Relaxed structures: R-3m MgAl2Se4(0001) on C2/m Y2Si2O7(110)

6 cells of MgAl2Se4(0001) on 3 of Y2Si2O7(110), with [1-210] along [1-1-2]; the film is strained by +1.4% and +0.3% in the plane and −0.1% along its normal. The learned potential PET-MAD placed the film on the substrate, for up to three pairs of terminations. DFT then relaxed up to 6 Å on each side of the interface, with the rest of the substrate held and the rest of the film rigid, and the same atoms of each slab alone.

The interface (24 Al, 12 Mg, 84 O, 48 Se, 24 Si and 24 Y atoms), relaxed in r2SCAN+rVV10:
216
Lattice="-5.4169 5.6056 0 -8.7362 -5.6056 0 0 0 60.48" pbc="T T F"
O -9.128 -2.878 7.581
O -9.827 2.728 7.581
O -5.109 2.728 7.581
O -11.315 0.401 7.842
O -6.598 0.401 7.842
O -1.88 0.401 7.842
Y -12.317 -1.481 8.193
Y -7.6 -1.481 8.193
Y -2.882 -1.481 8.193
Si -9.954 -3.903 8.525
Si -10.653 1.703 8.525
Si -5.935 1.703 8.525
O -11.086 -2.922 9.253
O -6.369 -2.922 9.253
O -7.068 2.684 9.253
O -9.001 -4.424 9.783
O -9.7 1.182 9.783
O -4.983 1.182 9.783
O -13.012 -1.078 10.195
O -8.294 -1.078 10.195
O -3.577 -1.078 10.195
Si -13.89 0.114 10.902
Si -9.172 0.114 10.902
Si -4.455 0.114 10.902
Y -11.562 -2.514 11.396
Y -6.844 -2.514 11.396
Y -7.544 3.091 11.396
O -10.412 -0.574 11.694
O -5.694 -0.574 11.694
O -0.977 -0.574 11.694
O -7.557 -4.586 11.902
O -8.256 1.02 11.902
O -3.538 1.02 11.902
O -10.114 -3.242 13.046
O -5.396 -3.242 13.046
O -6.095 2.363 13.046
O -7.99 -1.589 13.075
O -3.272 -1.589 13.075
O -3.971 4.017 13.075
Y -11.533 0.287 13.474
Y -6.815 0.287 13.474
Y -2.098 0.287 13.474
Si -9.19 -2.243 13.947
Si -4.472 -2.243 13.947
Si -5.171 3.362 13.947
O -10.114 -1.099 14.655
O -5.396 -1.099 14.655
O -6.095 4.506 14.655
O -8.475 -3.125 15.122
O -9.174 2.48 15.122
O -4.457 2.48 15.122
O -12.253 0.454 15.588
O -7.535 0.454 15.588
O -2.818 0.454 15.588
Si -7.76 -4.007 16.296
Si -8.46 1.598 16.296
Si -3.742 1.598 16.296
Y -10.834 -0.932 16.769
Y -6.116 -0.932 16.769
Y -6.815 4.674 16.769
O -8.96 -4.662 17.168
O -6.836 -3.008 17.197
O -9.659 0.944 17.168
O -4.942 0.944 17.168
O -7.535 2.597 17.197
O -2.818 2.597 17.197
O -9.415 -1.68 18.429
O -4.697 -1.68 18.429
O -5.396 3.926 18.429
O -12.008 -0.026 18.459
O -7.291 -0.026 18.459
O -2.573 -0.026 18.459
Y -10.135 -3.756 18.857
Y -10.834 1.849 18.857
Y -6.116 1.849 18.857
Si -13.208 -0.68 19.33
Si -8.49 -0.68 19.33
Si -3.773 -0.68 19.33
O -8.715 -5.142 20.039
O -9.415 0.463 20.039
O -4.697 0.463 20.039
O -12.493 -1.563 20.505
O -7.776 -1.563 20.505
O -3.058 -1.563 20.505
O -6.137 -3.588 20.971
O -6.836 2.017 20.971
O -2.119 2.017 20.971
Si -11.779 -2.445 21.68
Si -7.061 -2.445 21.68
Si -7.76 3.161 21.68
Y -10.135 0.631 22.152
Y -5.417 0.631 22.152
Y -0.699 0.631 22.152
O -8.261 -3.099 22.551
O -10.855 -1.446 22.581
O -6.137 -1.446 22.581
O -8.96 2.506 22.551
O -4.242 2.506 22.551
O -6.836 4.16 22.581
O -13.427 -0.096 23.734
O -8.691 -0.092 23.707
O -3.983 -0.105 23.697
O -11.259 1.491 23.947
O -6.537 1.509 23.935
O -1.819 1.502 23.917
Y -9.39 -2.168 24.209
Y -4.682 -2.175 24.234
Y -5.377 3.43 24.239
Si -12.511 0.815 24.733
Si -7.778 0.811 24.714
Si -3.046 0.782 24.693
O -8.66 1.984 25.444
O -7.966 -3.606 25.452
O -3.915 1.945 25.452
O -2.485 -0.361 25.728
O -11.998 -0.278 25.842
O -7.233 -0.281 25.802
O -9.87 -1.735 26.321
O -5.187 -1.8 26.387
O -5.824 3.796 26.41
Si -1.58 -0.819 27.039
Si -11.012 -0.794 27.061
Si -6.319 -0.801 27.077
Y -8.727 -3.184 27.456
Y -4.591 2.338 27.465
Y -9.365 2.377 27.459
O -0.982 0.515 27.717
O -10.357 0.491 27.774
O -5.647 0.481 27.783
O -11.776 -1.851 28.023
O -7.197 -1.767 28.032
O -7.867 3.812 27.989
Se -5.112 -1.903 30.53
Se -7.903 0.965 30.521
Se -9.019 -2.829 30.608
Se -11.73 0.05 30.596
Se -4.089 1.852 30.606
Se -6.714 4.674 30.616
Al -7.321 -1.241 31.502
Al -11.208 -2.136 31.582
Al -3.484 -0.365 31.592
Al -10.06 1.539 31.636
Al -6.279 2.49 31.631
Al -8.444 -5.011 31.68
Se -7.325 -1.263 33.81
Se -11.153 -2.199 33.875
Se -3.52 -0.33 33.882
Se -10.035 1.538 33.919
Se -6.229 2.461 33.913
Se -8.442 -4.99 33.956
Mg -8.975 -2.814 35.318
Mg -5.16 -1.88 35.318
Mg -11.684 -0.011 35.318
Mg -7.869 0.923 35.318
Mg -4.054 1.857 35.318
Mg -6.763 4.66 35.318
Se -6.802 -3.429 36.745
Se -9.51 -0.626 36.745
Se -5.696 0.308 36.745
Se -1.881 1.242 36.745
Se -8.404 3.111 36.745
Se -4.589 4.045 36.745
Al -6.8 -3.444 39.032
Al -9.508 -0.642 39.032
Al -5.693 0.293 39.032
Al -1.878 1.227 39.032
Al -8.402 3.095 39.032
Al -4.587 4.03 39.032
Se -8.973 -2.827 40.072
Se -5.158 -1.893 40.072
Se -11.681 -0.024 40.072
Se -7.866 0.91 40.072
Se -4.051 1.844 40.072
Se -6.76 4.647 40.072
Se -6.804 -3.424 43.409
Se -9.513 -0.621 43.409
Se -5.698 0.313 43.409
Se -1.883 1.248 43.409
Se -8.406 3.116 43.409
Se -4.591 4.05 43.409
Al -8.977 -2.806 44.448
Al -5.163 -1.871 44.448
Al -11.686 -0.003 44.448
Al -7.871 0.932 44.448
Al -4.056 1.866 44.448
Al -6.765 4.668 44.448
Se -8.974 -2.821 46.736
Se -5.159 -1.887 46.736
Se -11.682 -0.019 46.736
Se -7.868 0.916 46.736
Se -4.053 1.85 46.736
Se -6.761 4.653 46.736
Mg -6.801 -3.437 48.163
Mg -9.509 -0.634 48.163
Mg -5.694 0.3 48.163
Mg -1.88 1.235 48.163
Mg -8.403 3.103 48.163
Mg -4.588 4.037 48.163
Se -8.443 -4.986 49.586
Se -11.151 -2.183 49.586
Se -7.337 -1.249 49.586
Se -3.522 -0.314 49.586
Se -10.045 1.554 49.586
Se -6.23 2.488 49.586
Al -8.439 -5.003 51.872
Al -11.148 -2.2 51.872
Al -7.333 -1.266 51.872
Al -3.518 -0.332 51.872
Al -10.041 1.537 51.872
Al -6.226 2.471 51.872
Se -6.798 -3.452 52.917
Se -9.506 -0.649 52.917
Se -5.692 0.285 52.917
Se -1.877 1.22 52.917
Se -8.4 3.088 52.917
Se -4.585 4.022 52.917

The strained slab of R-3m MgAl2Se4(0001) alone (24 Al, 12 Mg and 48 Se atoms), relaxed in r2SCAN+rVV10:
84
Lattice="-5.4169 5.6056 0 -8.7362 -5.6056 0 0 0 35.84" pbc="T T F"
Se -8.971 -2.789 6.744
Se -5.155 -1.853 6.746
Se -11.679 0.015 6.746
Se -7.864 0.949 6.745
Se -4.05 1.883 6.747
Se -6.757 4.686 6.745
Al -8.436 -4.973 7.79
Al -11.145 -2.172 7.789
Al -7.331 -1.237 7.789
Al -3.514 -0.303 7.79
Al -10.039 1.566 7.791
Al -6.224 2.5 7.792
Se -8.433 -4.992 10.075
Se -11.143 -2.189 10.074
Se -7.326 -1.254 10.075
Se -3.512 -0.321 10.075
Se -10.034 1.548 10.075
Se -6.22 2.482 10.076
Mg -8.969 -2.804 11.497
Mg -5.154 -1.87 11.497
Mg -11.677 -0.001 11.497
Mg -7.862 0.933 11.497
Mg -4.048 1.867 11.497
Mg -6.756 4.67 11.497
Se -6.795 -3.419 12.924
Se -9.504 -0.617 12.924
Se -5.689 0.318 12.924
Se -1.874 1.252 12.924
Se -8.398 3.121 12.924
Se -4.583 4.055 12.924
Al -6.793 -3.434 15.211
Al -9.502 -0.632 15.211
Al -5.687 0.303 15.211
Al -1.872 1.237 15.211
Al -8.395 3.105 15.211
Al -4.58 4.04 15.211
Se -8.966 -2.817 16.251
Se -5.151 -1.883 16.251
Se -11.675 -0.014 16.251
Se -7.86 0.92 16.251
Se -4.045 1.854 16.251
Se -6.753 4.657 16.251
Se -6.798 -3.414 19.588
Se -9.506 -0.611 19.588
Se -5.691 0.323 19.588
Se -1.876 1.258 19.588
Se -8.4 3.126 19.588
Se -4.585 4.06 19.588
Al -8.971 -2.796 20.628
Al -5.156 -1.861 20.628
Al -11.68 0.007 20.628
Al -7.865 0.941 20.628
Al -4.05 1.876 20.628
Al -6.758 4.678 20.628
Se -8.967 -2.811 22.915
Se -5.153 -1.877 22.915
Se -11.676 -0.009 22.915
Se -7.861 0.926 22.915
Se -4.046 1.86 22.915
Se -6.755 4.663 22.915
Mg -6.794 -3.427 24.342
Mg -9.503 -0.624 24.342
Mg -5.688 0.31 24.342
Mg -1.873 1.244 24.342
Mg -8.396 3.113 24.342
Mg -4.582 4.047 24.342
Se -8.436 -4.976 25.766
Se -11.145 -2.173 25.766
Se -7.33 -1.239 25.766
Se -3.515 -0.305 25.766
Se -10.039 1.564 25.766
Se -6.224 2.498 25.766
Al -8.433 -4.993 28.051
Al -11.141 -2.19 28.051
Al -7.326 -1.256 28.051
Al -3.511 -0.322 28.051
Al -10.035 1.547 28.051
Al -6.22 2.481 28.051
Se -6.791 -3.442 29.096
Se -9.5 -0.639 29.096
Se -5.685 0.295 29.096
Se -1.87 1.229 29.096
Se -8.393 3.098 29.096
Se -4.579 4.032 29.096
